Relaxed surfaces of Co3Al3Si4 (Im-3m)

Miller indices refer to the conventional cell with roughly a = 8.0 Å. A slab's termination, or an adsorbate's site, needn't be the most stable one. Unless it was free, the lattice is the bulk crystal's, which may come from another functional.

A (111) slab (30 Al, 30 Co and 40 Si atoms), relaxed in r2SCAN:
100
Lattice="11.3665 0 0 5.6833 9.8437 0 0 0 25.4583" pbc="T T F"
Si 0 0 7.161
Co 1.877 1.083 7.739
Co 9.49 1.083 7.739
Co 5.683 7.677 7.739
Al 4.166 0.71 8.023
Al 7.201 0.71 8.023
Al 2.698 3.253 8.023
Al 8.669 3.253 8.023
Si 11.367 4.507 7.951
Al 4.215 5.881 8.023
Al 7.151 5.881 8.023
Si 9.586 7.59 7.951
Si 13.147 7.59 7.951
Si 11.367 2.123 8.479
Co 9.449 5.455 8.535
Co 13.284 5.455 8.535
Si 7.522 8.782 8.479
Co 11.367 8.777 8.535
Si 15.211 8.782 8.479
Si 11.367 6.562 9.288
Si 5.683 3.281 9.351
Co 5.683 1.104 9.946
Co 3.797 4.37 9.946
Co 7.569 4.37 9.946
Si 1.83 1.057 9.977
Si 9.536 1.057 9.977
Si 5.683 7.731 9.977
Al 9.936 4.111 10.44
Al 12.798 4.111 10.44
Al 8.528 6.549 10.44
Al 14.205 6.549 10.44
Al 9.959 9.028 10.44
Al 12.774 9.028 10.44
Si 3.838 2.216 10.795
Si 7.529 2.216 10.795
Co 11.367 2.196 10.797
Si 5.683 5.412 10.795
Co 7.585 8.746 10.797
Co 15.148 8.746 10.797
Si 0 0 11.468
Si 11.367 6.562 11.688
Si 5.683 1.156 12.279
Si 3.843 4.344 12.279
Si 7.524 4.344 12.279
Co 11.367 4.358 12.368
Co 9.458 7.664 12.368
Co 13.275 7.664 12.368
Al 2.832 0 12.729
Al 8.535 0 12.729
Al 1.416 2.452 12.729
Al 9.951 2.452 12.729
Al 4.267 7.391 12.729
Al 7.099 7.391 12.729
Co 3.775 2.179 13.09
Co 7.592 2.179 13.09
Co 5.683 5.485 13.09
Si 9.526 5.5 13.179
Si 13.207 5.5 13.179
Si 11.367 8.687 13.179
Si 5.683 3.281 13.771
Si 0 0 13.99
Co 1.902 1.098 14.661
Co 9.465 1.098 14.661
Si 11.367 4.432 14.663
Co 5.683 7.648 14.661
Si 9.521 7.628 14.663
Si 13.212 7.628 14.663
Al 4.276 0.816 15.018
Al 7.091 0.816 15.018
Al 2.845 3.295 15.018
Al 8.522 3.295 15.018
Al 4.252 5.733 15.018
Al 7.114 5.733 15.018
Si 11.367 2.113 15.482
Co 9.481 5.474 15.513
Co 13.252 5.474 15.513
Co 11.367 8.74 15.513
Si 7.513 8.787 15.482
Si 15.22 8.787 15.482
Si 11.367 6.562 16.107
Si 5.683 3.281 16.17
Co 5.683 1.067 16.923
Co 3.766 4.388 16.923
Co 7.601 4.388 16.923
Si 1.839 1.062 16.979
Si 9.528 1.062 16.979
Si 5.683 7.721 16.979
Al 9.899 3.963 17.435
Al 12.834 3.963 17.435
Al 8.381 6.591 17.435
Al 14.352 6.591 17.435
Al 9.849 9.134 17.435
Al 12.884 9.134 17.435
Si 3.903 2.253 17.508
Si 7.464 2.253 17.508
Si 5.683 5.337 17.508
Co 11.367 2.167 17.72
Co 7.56 8.76 17.72
Co 15.173 8.76 17.72
Si 0 0 18.297

A (211) slab (24 Al, 24 Co and 32 Si atoms), relaxed in r2SCAN:
80
Lattice="6.9606 0 0 0 11.3665 0 0 0 27.1449" pbc="T T F"
Si 2.394 0.056 7.236
Al 0.66 9.196 7.353
Al 3.634 7.135 7.832
Al 3.657 4.245 7.897
Si 5.259 9.587 8.009
Co 3.008 9.463 8.067
Co 3.08 1.921 8.157
Co 5.503 5.701 8.151
Si 5.263 1.778 8.323
Si 0.81 5.707 8.29
Al 0.937 1.522 9.067
Co 1.58 7.641 9.117
Co 1.614 3.821 9.152
Si 6.282 3.857 9.199
Si 6.227 7.558 9.223
Si 3.872 11.322 9.165
Co 6.177 11.315 9.244
Al 1.331 10.061 9.668
Al 3.383 2.746 10.33
Si 2.309 5.729 10.285
Si 4.766 5.677 10.279
Al 3.526 8.493 10.251
Al 5.798 1.408 11.11
Al 5.821 9.927 11.124
Si 0.781 3.862 11.294
Si 0.775 7.534 11.3
Co 0.759 0.047 11.411
Co 5.418 3.767 11.354
Co 5.43 7.576 11.388
Si 3.069 11.365 11.468
Si 6.228 5.675 12.397
Si 1.563 1.861 12.533
Co 3.876 1.901 12.487
Co 1.566 5.698 12.465
Co 3.882 9.437 12.459
Si 1.568 9.542 12.515
Al 3.497 4.267 12.744
Al 3.49 7.097 12.764
Si 0.078 0.02 13.581
Al 5.805 2.852 13.556
Al 5.796 8.515 13.589
Si 4.562 11.346 13.564
Al 1.151 4.269 14.381
Al 1.143 7.099 14.4
Si 3.073 1.825 14.63
Si 3.078 9.505 14.612
Co 0.758 1.93 14.686
Co 3.074 5.668 14.68
Si 5.373 5.691 14.748
Co 0.764 9.466 14.658
Si 1.571 0.002 15.677
Co 3.881 11.319 15.734
Si 3.866 3.832 15.845
Co 6.171 3.79 15.757
Co 6.182 7.6 15.791
Si 3.86 7.504 15.851
Al 5.78 1.439 16.021
Al 5.803 9.958 16.035
Al 1.258 8.621 16.815
Al 1.114 2.874 16.894
Si 2.331 5.638 16.86
Si 6.835 5.689 16.866
Al 3.309 1.306 17.477
Co 5.424 0.052 17.9
Si 5.374 3.808 17.922
Si 5.319 7.51 17.946
Si 0.769 0.044 17.98
Co 3.06 3.726 18.028
Co 3.026 7.545 17.993
Al 3.703 9.845 18.078
Si 6.338 9.588 18.822
Si 3.83 5.66 18.855
Co 6.098 5.666 18.994
Co 1.56 9.446 18.988
Si 6.342 1.779 19.135
Co 1.632 1.903 19.078
Al 0.983 7.121 19.248
Al 1.007 4.231 19.313
Al 3.98 2.17 19.792
Si 2.246 11.31 19.909

A (110) slab (24 Al, 24 Co and 32 Si atoms), relaxed in r2SCAN:
80
Lattice="6.9606 0 0 -2.3202 13.1249 0 0 0 25.3865" pbc="T T F"
Al 3.435 9.734 7.317
Al 0.99 13.122 7.344
Co 1.546 10.945 7.934
Co 3.113 2.217 7.977
Co 6.124 4.235 8.006
Co -1.485 8.831 7.965
Si -0.74 10.942 8.031
Si 5.338 2.121 8.084
Si 3.865 4.341 8.108
Si 0.786 8.823 8.08
Al 1.052 1.165 8.419
Al 3.78 7.231 8.443
Al 1.031 5.665 8.476
Al 3.409 12.272 8.476
Si 2.343 3.283 9.836
Si 5.401 5.366 9.847
Co 1.622 7.62 9.781
Si -0.731 7.693 9.79
Si 4.75 9.87 9.848
Co -1.556 12.102 9.787
Co 6.161 1.054 9.881
Si 3.851 1.167 9.881
Si -0.106 3.261 9.89
Co 3.066 5.488 9.862
Si 2.277 9.849 9.857
Si 0.758 11.97 9.86
Al 1.142 0.813 11.296
Al 1.171 5.772 11.297
Al 3.494 7.393 11.276
Al 3.51 12.29 11.304
Si 0.777 8.76 11.645
Si 5.365 2.211 11.723
Si 3.87 4.338 11.693
Co -0.772 4.381 11.749
Co -1.523 8.749 11.709
Si -0.753 10.931 11.676
Co 1.561 10.944 11.73
Co 3.058 2.18 11.75
Al 3.473 0.005 12.689
Al 1.155 3.279 12.697
Al -1.155 6.564 12.689
Al 3.488 9.839 12.698
Co 0.772 5.463 13.638
Co 3.903 7.664 13.637
Co 1.523 1.094 13.678
Si 6.184 1.084 13.742
Si 3.091 5.506 13.693
Si 1.595 7.633 13.663
Si -1.567 12.038 13.71
Co 3.079 12.025 13.657
Al 3.466 2.451 14.11
Al 5.79 4.072 14.09
Al -1.142 9.031 14.091
Al 1.131 10.678 14.082
Co 3.894 4.355 15.525
Si 1.56 4.478 15.54
Si 0.106 6.582 15.496
Si 3.11 8.677 15.505
Co 0.8 8.79 15.505
Si 3.883 10.999 15.526
Si -0.109 13.099 15.538
Si 2.363 13.119 15.529
Si 0.731 2.151 15.597
Co 5.339 2.223 15.606
Si 4.617 6.561 15.551
Co -0.764 10.867 15.599
Al 3.181 2.613 16.944
Al 5.929 4.179 16.91
Al 1.231 10.696 16.911
Al -1.052 8.679 16.967
Si 6.175 1.02 17.307
Si 3.096 5.503 17.279
Si 1.623 7.723 17.303
Co 1.485 1.013 17.421
Co 0.836 5.609 17.381
Co 3.848 7.627 17.41
Si -1.58 12.027 17.356
Co 3.094 12.023 17.452
Al 3.651 9.847 18.042
Al 3.526 0.11 18.069

A (321) slab (30 Al, 30 Co and 40 Si atoms), relaxed in r2SCAN:
100
Lattice="6.9606 0 0 -2.3202 17.3627 0 0 0 24.7803" pbc="T T F"
Si 3.49 16.705 7.043
Co 1.273 16.319 7.167
Al 1.65 0.493 7.289
Si 0.165 4.816 7.251
Co 3.604 14.59 7.709
Co 0.894 2.82 7.809
Al 5.306 6.895 7.801
Si 1.426 14.205 7.821
Al 3.498 12.253 7.867
Si 3.08 2.871 8.074
Si 4.193 0.699 8.437
Co 6.464 0.89 8.447
Si 2.958 6.495 8.413
Co 0.695 6.588 8.457
Al -1.194 13.734 8.457
Al 1.292 8.896 8.559
Al 5.693 3.105 8.815
Co 3.053 10.361 9.114
Si 1.63 4.558 9.168
Si 5.315 10.328 9.199
Al 1.097 11.645 9.195
Si 0.203 16.091 9.151
Si 4.648 16.098 9.161
Co 3.937 4.568 9.266
Al 1.18 1.686 9.85
Co -0.803 8.244 9.751
Si 3.836 8.331 9.854
Co 0.698 13.965 9.921
Si 3.005 14.169 9.863
Al 5.998 5.744 9.966
Co 3.19 0.424 10.542
Si 5.524 0.411 10.545
Co -0.85 12.021 10.474
Si 3.799 11.972 10.588
Al 3.569 2.805 10.849
Al 1.182 7.186 10.757
Si -0.131 9.925 11.225
Al 3.517 5.591 11.342
Si 2.34 9.923 11.253
Al -1.236 14.226 11.317
Si 1.575 15.705 11.265
Co 3.887 15.721 11.304
Si 0.814 4.093 11.424
Co 5.468 4.084 11.433
Al -1.072 17.025 11.843
Si 5.354 7.932 11.913
Al 1.053 12.709 11.884
Co 3.068 7.853 12.016
Co 1.644 2.042 12.096
Si 6.285 2.093 12.18
Si 5.316 11.549 12.6
Co 2.996 11.6 12.684
Co 1.573 5.789 12.765
Al 3.587 0.934 12.896
Si -0.714 5.71 12.868
Al 3.392 13.98 12.938
Co -0.827 9.558 13.347
Al 1.124 8.051 13.438
Si 3.827 9.549 13.357
Si 2.3 3.719 13.527
Co -1.567 15.283 13.476
Si 0.745 15.299 13.515
Al 3.556 16.779 13.464
Si 4.771 3.717 13.555
Al 1.071 10.837 13.931
Al 3.459 6.456 14.024
Si 0.841 1.67 14.193
Si -0.884 13.231 14.235
Co 1.451 13.218 14.239
Co 5.491 1.622 14.307
Al 5.603 7.898 14.815
Si 0.804 5.311 14.926
Al 3.461 11.956 14.93
Si -0.684 16.836 14.918
Co 1.622 17.04 14.86
Co 5.444 5.398 15.029
Co 0.703 9.074 15.514
Al 3.543 1.997 15.586
Si 6.286 3.314 15.581
Si 3.011 9.084 15.612
Si 2.117 14.914 15.629
Si 4.633 14.907 15.619
Co 1.587 3.281 15.667
Al -1.053 10.537 15.965
Al 3.348 4.746 16.221
Co 3.945 7.054 16.323
Co 5.137 12.752 16.333
Si 0.447 12.944 16.343
Al 3.514 17.271 16.323
Si 1.683 7.147 16.367
Si 1.561 10.772 16.707
Al 1.142 1.389 16.914
Al -0.665 6.747 16.98
Co 3.747 10.822 16.971
Si 0.895 16.8 16.959
Co -1.284 16.415 17.072
Si 4.475 8.826 17.529
Al 2.991 13.149 17.491
Co 1.048 14.686 17.613
Si -1.17 14.3 17.738

A (321) slab (30 Al, 30 Co and 40 Si atoms), relaxed in r2SCAN with the first 40 atoms held:
100
Lattice="6.9606 0 0 -2.3202 17.3627 0 0 0 25.8344" pbc="T T F"
Co 3.086 0.421 11.134
Si 5.387 0.355 11.077
Co -0.766 11.998 11.124
Si 3.894 11.916 11.152
Al 3.48 2.79 11.306
Al 1.16 7.131 11.306
Co 5.407 4.136 11.833
Al 3.48 5.581 11.843
Si -0.081 9.922 11.843
Si 2.401 9.922 11.843
Al -1.16 14.262 11.843
Si 1.574 15.724 11.768
Si 0.746 4.119 11.918
Co 3.874 15.707 11.853
Al 1.16 12.712 12.38
Al -1.16 17.053 12.38
Si 5.387 7.927 12.534
Co 1.554 2.059 12.553
Si 6.214 2.125 12.609
Co 3.086 7.845 12.563
Si 5.387 11.517 13.225
Si -0.746 5.715 13.3
Co 1.554 5.797 13.272
Co 3.086 11.583 13.282
Al 3.48 0.93 13.454
Al 3.48 13.952 13.454
Si 3.894 9.523 13.916
Si 2.239 3.721 13.991
Si 4.722 3.721 13.991
Al 1.16 8.061 13.991
Co -0.766 9.506 14.001
Co -1.554 15.298 13.981
Al 3.48 16.743 13.991
Si 0.746 15.281 14.067
Al 3.48 6.511 14.528
Al 1.16 10.852 14.528
Co 5.407 1.644 14.711
Si 0.746 1.726 14.682
Co 1.554 13.221 14.701
Si -0.746 13.287 14.757
Al -1.147 15.379 7.254
Al 1.446 0.738 7.642
Co 0.879 16.463 7.627
Si 3.158 16.466 7.74
Si 0.165 4.937 7.773
Co 0.74 2.878 8.306
Al 3.467 12.173 8.33
Co 3.937 14.426 8.261
Si 1.649 14.483 8.34
Si 2.922 2.96 8.501
Co 6.261 0.815 8.933
Si 3.965 0.751 8.973
Co 0.739 6.643 9.035
Al 1.338 8.913 9.121
Si 2.929 6.468 9.164
Al -1.161 13.387 9.198
Al 5.573 3.115 9.255
Si 1.5 4.554 9.722
Co 3.121 10.348 9.687
Si 0.129 16.106 9.721
Si 4.625 16.121 9.736
Co 3.813 4.529 9.786
Si 5.39 10.334 9.784
Al 1.18 11.646 9.8
Al 5.615 6.002 9.895
Al 1.042 1.642 10.302
Co -0.741 8.305 10.361
Si 3.924 8.336 10.438
Co 0.798 13.994 10.38
Si 3.111 14.114 10.413
Si 0.768 5.346 15.367
Al 5.732 7.788 15.411
Si -0.755 16.893 15.425
Co 1.575 17.019 15.416
Co 5.425 5.371 15.491
Al 3.474 12.115 15.633
Al -1.235 10.597 15.924
Si 6.206 3.307 16.003
Al 3.381 1.91 16.098
Co 1.503 3.326 16.1
Si 2.269 14.923 16.077
Si 4.706 14.868 16.138
Co 0.76 9.101 16.19
Si 3.074 9.075 16.239
Al 5.908 0.319 16.686
Al 3.363 4.694 16.658
Co 3.979 7.005 16.837
Si 0.827 12.892 16.843
Co -1.504 12.799 16.939
Si 1.715 7.125 16.978
Si 0.759 16.517 17.439
Co -1.494 16.493 17.512
Al -0.646 6.503 17.577
Si 1.74 10.647 17.631
Co 4.006 10.767 17.556
Si 4.902 8.748 17.891
Si -0.645 14.515 18.056
Co 1.588 14.56 18.17
Al 3.354 12.946 18.299
Al -0.622 10.941 18.403

A (110) slab (12 Al, 12 Co and 16 Si atoms), relaxed in r2SCAN with the first 14 atoms held:
40
Lattice="6.9606 0 0 -2.3202 6.5625 0 0 0 24.4481" pbc="T T F"
Al 5.8 0.82 11.272
Al -1.16 5.742 11.272
Si 1.574 2.226 11.68
Si 3.066 4.337 11.68
Co 3.874 2.182 11.755
Co 0.766 4.38 11.755
Al 3.48 0 12.693
Al -1.16 3.281 12.693
Co 5.407 1.099 13.632
Co -0.766 5.464 13.632
Si 0.746 1.055 13.707
Si 3.894 5.507 13.707
Al 3.48 2.461 14.114
Al 1.16 4.102 14.114
Al 3.48 0 7.221
Al -1.16 3.281 7.221
Co 3.868 2.187 7.927
Co 0.772 4.376 7.927
Si 1.58 2.235 8.024
Si 3.06 4.328 8.024
Al 5.737 0.865 8.514
Al -1.097 5.697 8.514
Co 0.767 1.085 9.803
Co 3.873 5.477 9.803
Si 3.077 1.166 9.861
Si 0.073 3.29 9.861
Si 4.567 3.273 9.861
Si 1.563 5.397 9.861
Co 1.605 2.27 15.532
Co 3.035 4.292 15.532
Si 2.242 0.028 15.553
Si -0.72 2.123 15.553
Si 5.361 4.44 15.553
Si 2.399 6.534 15.553
Al 3.702 2.304 16.923
Al 0.938 4.259 16.923
Co 5.674 0.91 17.397
Si 0.921 1.302 17.364
Si 3.72 5.26 17.364
Co -1.033 5.652 17.397

A (211) slab (24 Al, 24 Co and 32 Si atoms), relaxed in r2SCAN with the first 28 atoms held:
80
Lattice="6.9606 0 0 0 11.3665 0 0 0 26.3246" pbc="T T F"
Al 3.48 4.262 11.112
Al 3.48 7.104 11.112
Si 5.387 1.828 11.347
Si 5.387 9.538 11.347
Co 3.086 1.903 11.39
Co 5.407 5.683 11.375
Co 3.086 9.463 11.39
Si 0.746 5.683 11.462
Si 3.894 0 12.402
Co 6.194 0 12.489
Co 1.554 3.78 12.474
Si 6.214 3.855 12.517
Si 6.214 7.511 12.517
Co 1.554 7.586 12.474
Al 1.16 1.421 12.752
Al 1.16 9.946 12.752
Al 3.48 2.842 13.572
Si 2.239 5.683 13.572
Si 4.722 5.683 13.572
Al 3.48 8.525 13.572
Al 5.8 1.421 14.393
Al 5.8 9.946 14.393
Si 0.746 3.855 14.628
Si 0.746 7.511 14.628
Co 0.766 0 14.656
Si 3.066 0 14.743
Co 5.407 3.78 14.671
Co 5.407 7.586 14.671
Si 4.232 5.683 6.75
Al 5.369 3.297 7.313
Al 5.369 8.069 7.313
Si 6.591 5.683 7.434
Al 1.267 1.448 7.838
Al 1.267 9.918 7.838
Si 2.917 3.878 7.977
Si 2.917 7.488 7.977
Co 0.667 3.789 8.12
Co 0.667 7.578 8.12
Co 3.109 0 8.181
Si 5.361 0 8.279
Co 6.192 1.902 9.147
Si 1.573 5.683 9.118
Co 3.92 5.683 9.134
Co 6.192 9.465 9.147
Si 3.874 1.849 9.227
Si 3.874 9.518 9.227
Al 5.896 4.236 9.694
Al 5.896 7.13 9.694
Si 2.391 0 10.307
Si 6.902 0 10.285
Al 1.192 2.817 10.268
Al 1.192 8.549 10.268
Si 6.201 5.683 15.715
Si 1.545 1.843 15.827
Co 3.87 1.907 15.777
Co 1.542 5.683 15.788
Si 1.545 9.523 15.827
Co 3.87 9.459 15.777
Al 3.468 4.264 15.988
Al 3.468 7.103 15.988
Si 0.03 0 16.835
Al 5.885 2.921 16.808
Al 5.885 8.446 16.808
Si 4.519 0 16.871
Co 3.142 5.683 17.835
Si 2.989 1.825 17.909
Si 2.989 9.541 17.909
Co 0.714 1.898 17.99
Al 1.299 4.248 17.956
Al 1.299 7.119 17.956
Co 0.714 9.468 17.99
Si 5.576 5.683 18.16
Si 4.019 3.888 18.766
Si 4.019 7.478 18.766
Si 1.446 0 18.893
Co 3.724 0 18.999
Co 6.183 3.67 18.959
Co 6.183 7.697 18.959
Al 5.613 1.404 19.229
Al 5.613 9.963 19.229

A (310) slab (30 Al, 30 Co and 40 Si atoms), relaxed in r2SCAN with the first 41 atoms held:
100
Lattice="8.0374 0 0 -4.0187 12.7082 0 0 0 27.5575" pbc="T T F"
Co 0 2.53 11.254
Si -1.293 6.718 11.288
Si 1.293 6.718 11.288
Al 4.019 3.177 11.47
Al 0 9.531 11.47
Co 4.019 0.851 12.093
Co 2.692 5.083 12.105
Co 5.346 5.083 12.105
Co 4.019 9.315 12.117
Al 0 0.635 12.74
Al 4.019 6.989 12.74
Si 1.293 3.448 12.923
Si 6.745 3.448 12.923
Co 0 7.637 12.956
Si -1.293 11.891 13.012
Si 1.293 11.891 13.012
Al -2.009 8.896 13.376
Al 2.009 8.896 13.376
Si -1.293 5.901 13.74
Si 1.293 5.901 13.74
Si 2.726 1.635 13.829
Si 5.311 1.635 13.829
Co 0 10.155 13.796
Al 4.019 4.448 14.011
Al 4.019 10.802 14.011
Co 1.327 0 14.647
Co 6.71 0 14.647
Co 4.019 8.476 14.635
Co 0 4.232 14.658
Al 0 1.906 15.282
Al 0 8.26 15.282
Co 4.019 2.553 15.498
Si -1.293 11.073 15.464
Si 1.293 11.073 15.464
Si 2.726 6.807 15.553
Si 5.311 6.807 15.553
Al 2.009 3.812 15.917
Al 6.028 3.812 15.917
Si 2.726 0.818 16.282
Si 5.311 0.818 16.282
Co 4.019 5.072 16.337
Co 4.019 10.739 7.181
Co 4.019 4.998 8.045
Si -2.703 9.18 8.073
Si 2.703 9.18 8.073
Al 0 12.263 8.148
Al 1.977 6.16 8.365
Al 6.061 6.16 8.365
Si 2.772 3.22 8.655
Si 5.266 3.22 8.655
Co 4.019 7.489 8.691
Si -2.728 11.71 8.73
Si 2.728 11.71 8.73
Al 0 2.263 8.833
Al 0 8.172 8.91
Co -1.28 10.15 9.506
Co 1.28 10.15 9.506
Co 4.019 1.528 9.567
Co 0 5.92 9.579
Al 4.019 5.665 10.222
Co 0 0.036 10.292
Si 2.718 8.475 10.437
Si 5.319 8.475 10.437
Si -1.299 4.266 10.473
Si 1.299 4.266 10.473
Al 0 11.943 10.559
Al 1.992 1.291 10.683
Al 6.046 1.291 10.683
Si -2.714 10.991 11.177
Si 2.714 10.991 11.177
Al 0 5.76 16.349
Si -2.717 9.299 16.316
Si 2.717 9.299 16.316
Al 4.019 12.089 16.556
Co 0 3.442 17.172
Co -1.287 7.624 17.215
Co 1.287 7.624 17.215
Co 0 11.83 17.274
Al 4.019 3.113 17.781
Al 0 9.551 17.817
Si 1.3 1.749 17.99
Si 6.737 1.749 17.99
Si 2.721 6.049 18.01
Si 5.316 6.049 18.01
Co 4.019 10.231 18.021
Al -2.006 11.433 18.48
Al 2.006 11.433 18.48
Si -2.669 8.58 18.695
Si 2.669 8.58 18.695
Si 1.392 4.118 18.874
Si 6.645 4.118 18.874
Al 0 6.317 18.895
Co 4.019 12.696 18.878
Al 4.019 0.622 19.119
Co 4.019 6.982 19.583
Co 2.737 2.567 19.693
Co 5.3 2.567 19.693
Al 4.019 4.606 20.11
Si 1.484 0.873 20.231
Si 6.553 0.873 20.231

A (100) slab (18 Al, 18 Co and 24 Si atoms), relaxed in r2SCAN:
60
Lattice="8.0374 0 0 0 8.0374 0 0 0 27.4404" pbc="T T F"
Co 0 0 7.277
Al 4.019 0 7.607
Si 1.305 1.294 8.562
Si 6.733 1.294 8.562
Si 1.305 6.743 8.562
Si 6.733 6.743 8.562
Co 2.729 0 9.718
Co 5.308 0 9.718
Co 0 2.712 9.687
Al 2.007 4.019 9.659
Al 6.031 4.019 9.659
Co 0 5.326 9.687
Al 4.019 2.005 9.806
Al 4.019 6.032 9.806
Co 4.019 4.019 10.921
Si 1.302 1.312 11.075
Si 6.736 1.312 11.075
Si 1.302 6.726 11.075
Si 6.736 6.726 11.075
Al 4.019 0 11.748
Al 0 4.019 11.701
Co 0 0 12.374
Si 2.729 2.737 12.397
Si 5.308 2.737 12.397
Si 2.729 5.3 12.397
Si 5.308 5.3 12.397
Al 1.993 0 13.72
Al 6.044 0 13.72
Co 4.019 1.35 13.72
Al 0 1.99 13.72
Co 1.327 4.019 13.72
Co 6.711 4.019 13.72
Al 0 6.048 13.72
Co 4.019 6.687 13.72
Si 2.729 2.737 15.044
Si 5.308 2.737 15.044
Si 2.729 5.3 15.044
Si 5.308 5.3 15.044
Co 0 0 15.067
Al 4.019 0 15.692
Al 0 4.019 15.739
Si 1.302 1.312 16.365
Si 6.736 1.312 16.365
Si 1.302 6.726 16.365
Si 6.736 6.726 16.365
Co 4.019 4.019 16.52
Al 4.019 2.005 17.635
Al 4.019 6.032 17.635
Co 2.729 0 17.722
Co 5.308 0 17.722
Co 0 2.712 17.754
Al 2.007 4.019 17.782
Al 6.031 4.019 17.782
Co 0 5.326 17.754
Si 1.305 1.294 18.879
Si 6.733 1.294 18.879
Si 1.305 6.743 18.879
Si 6.733 6.743 18.879
Al 4.019 0 19.833
Co 0 0 20.163

A (111) slab (24 Al, 24 Co and 32 Si atoms), relaxed in RPBE:
80
Lattice="11.5343 0 0 5.7671 9.989 0 0 0 23.2851" pbc="T T F"
Si 0 0 7.184
Co 1.909 1.102 7.77
Co 9.625 1.102 7.77
Co 5.767 7.784 7.77
Si 11.534 4.565 7.957
Si 9.721 7.706 7.957
Si 13.348 7.706 7.957
Al 4.236 0.748 8.064
Al 7.298 0.748 8.064
Al 2.765 3.295 8.064
Al 8.769 3.295 8.064
Al 4.297 5.947 8.064
Al 7.238 5.947 8.064
Si 11.534 2.166 8.507
Co 9.582 5.532 8.548
Co 13.487 5.532 8.548
Si 7.643 8.906 8.507
Co 11.534 8.914 8.548
Si 15.426 8.906 8.507
Si 11.534 6.659 9.308
Si 5.767 3.33 9.423
Si 1.861 1.074 10.043
Co 5.767 1.126 10.029
Si 9.673 1.074 10.043
Co 3.859 4.431 10.029
Co 7.675 4.431 10.029
Si 5.767 7.84 10.043
Al 10.08 4.171 10.481
Al 12.989 4.171 10.481
Al 8.652 6.644 10.481
Al 14.416 6.644 10.481
Al 10.107 9.163 10.481
Al 12.962 9.163 10.481
Si 3.891 2.246 10.895
Si 7.644 2.246 10.895
Co 11.534 2.239 10.857
Si 5.767 5.497 10.895
Co 7.706 8.87 10.857
Co 15.363 8.87 10.857
Si 0 0 11.534
Si 11.534 6.659 11.751
Si 5.767 1.163 12.39
Si 3.891 4.413 12.39
Si 7.644 4.413 12.39
Co 11.534 4.421 12.428
Co 9.596 7.779 12.428
Co 13.473 7.779 12.428
Al 2.882 0.015 12.804
Al 8.652 0.015 12.804
Al 1.454 2.488 12.804
Al 10.08 2.488 12.804
Al 4.339 7.485 12.804
Al 7.195 7.485 12.804
Si 9.673 5.585 13.242
Si 13.395 5.585 13.242
Si 11.534 8.808 13.242
Co 3.859 2.228 13.257
Co 7.675 2.228 13.257
Co 5.767 5.533 13.257
Si 5.767 3.33 13.862
Si 0 0 13.977
Co 1.952 1.127 14.737
Co 9.582 1.127 14.737
Co 5.767 7.735 14.737
Si 11.534 4.494 14.778
Si 9.659 7.742 14.778
Si 13.41 7.742 14.778
Al 4.297 0.713 15.221
Al 7.238 0.713 15.221
Al 2.765 3.365 15.221
Al 8.769 3.365 15.221
Al 4.236 5.912 15.221
Al 7.298 5.912 15.221
Si 11.534 2.094 15.328
Si 7.581 8.942 15.328
Si 15.488 8.942 15.328
Co 9.625 5.557 15.515
Co 13.444 5.557 15.515
Co 11.534 8.864 15.515
Si 11.534 6.659 16.101

A (111) slab with H added as an adsorbate (24 Al, 24 Co, 1 H and 32 Si atoms), relaxed in RPBE with the first 53 atoms held:
81
Lattice="11.5343 0 0 5.7671 9.989 0 0 0 23.2851" pbc="T T F"
Si 0 0 5.934
Co 1.909 1.102 6.52
Co 9.625 1.102 6.52
Co 5.767 7.784 6.52
Si 11.534 4.565 6.707
Si 9.721 7.706 6.707
Si 13.348 7.706 6.707
Al 4.236 0.748 6.814
Al 7.298 0.748 6.814
Al 2.765 3.295 6.814
Al 8.769 3.295 6.814
Al 4.297 5.947 6.814
Al 7.238 5.947 6.814
Si 11.534 2.166 7.257
Co 9.582 5.532 7.298
Co 13.487 5.532 7.298
Si 7.643 8.906 7.257
Co 11.534 8.914 7.298
Si 15.426 8.906 7.257
Si 11.534 6.659 8.058
Si 5.767 3.33 8.173
Si 1.861 1.074 8.793
Co 5.767 1.126 8.779
Si 9.673 1.074 8.793
Co 3.859 4.431 8.779
Co 7.675 4.431 8.779
Si 5.767 7.84 8.793
Al 10.08 4.171 9.231
Al 12.989 4.171 9.231
Al 8.652 6.644 9.231
Al 14.416 6.644 9.231
Al 10.107 9.163 9.231
Al 12.962 9.163 9.231
Si 3.891 2.246 9.645
Si 7.644 2.246 9.645
Co 11.534 2.239 9.607
Si 5.767 5.497 9.645
Co 7.706 8.87 9.607
Co 15.363 8.87 9.607
Si 0 0 10.284
Si 11.534 6.659 10.501
Si 5.767 1.163 11.14
Si 3.891 4.413 11.14
Si 7.644 4.413 11.14
Co 11.534 4.421 11.178
Co 9.596 7.779 11.178
Co 13.473 7.779 11.178
Al 2.882 0.015 11.554
Al 8.652 0.015 11.554
Al 1.454 2.488 11.554
Al 10.08 2.488 11.554
Al 4.339 7.485 11.554
Al 7.195 7.485 11.554
Co 3.859 2.224 12.007
Co 7.67 2.234 12
Co 5.761 5.53 12.032
Si 9.683 5.585 11.994
Si 13.42 5.578 12.01
Si 11.536 8.808 11.983
Si 5.764 3.325 12.614
Si 11.526 0.004 12.727
Co 1.943 1.12 13.48
Co 9.576 1.139 13.484
Si 11.576 4.51 13.526
Co 5.765 7.747 13.49
Si 9.669 7.746 13.532
Si 13.406 7.766 13.532
Al 4.281 0.714 13.977
Al 7.242 0.718 13.967
Al 2.721 3.34 13.955
Al 8.765 3.378 13.96
Al 7.322 5.945 13.993
Al 4.231 5.991 14.007
Si 11.531 2.108 14.071
Si 7.583 8.941 14.076
Si 15.473 8.952 14.077
Co 9.663 5.564 14.268
Co 13.506 5.557 14.342
Co 11.532 8.878 14.258
Si 11.567 6.681 14.864
H 14.598 5.989 15.415
